Relaxed surfaces of ScZrN2 (P4/mmm)

Miller indices refer to the conventional cell with roughly a = 3.2 Å, c = 4.5 Å. A slab's termination, or an adsorbate's site, needn't be the most stable one. Unless it was free, the lattice is the bulk crystal's, which may come from another functional.

A (110) slab with S added as an adsorbate (N16SSc8Zr8), relaxed in RPBE with the first 16 atoms held:
33
Lattice="4.5697 4.5823 0 -4.5697 4.5823 0 0 0 21.8735" pbc="T T F"
N -2.285 4.582 6.244
N 2.285 4.582 6.244
Sc 0 0 6.342
N 0 2.291 6.26
Sc 0 4.582 6.342
N 0 6.873 6.26
Zr -2.285 2.291 6.366
Zr 2.285 2.291 6.366
N 0 0 8.51
N -2.285 2.291 8.478
N 2.285 2.291 8.478
N 0 4.582 8.51
Sc 0 2.291 8.57
Zr -2.285 4.582 8.588
Zr 2.285 4.582 8.588
Sc 0 6.873 8.57
Zr 2.285 2.316 10.83
N 2.285 4.581 10.839
Zr 2.285 6.848 10.827
N 0 2.291 10.884
N -2.286 4.583 10.906
Sc 0.037 4.583 10.877
Sc 4.532 4.582 10.876
N 0 6.873 10.884
Zr -2.285 4.582 13.037
N -2.284 2.325 13.076
Sc 0.001 2.292 13.119
N -4.521 4.581 13.075
N -0.051 4.581 13.074
N -2.284 6.839 13.073
Sc 0 6.872 13.118
Zr 2.284 4.579 13.502
S 2.267 4.564 15.787
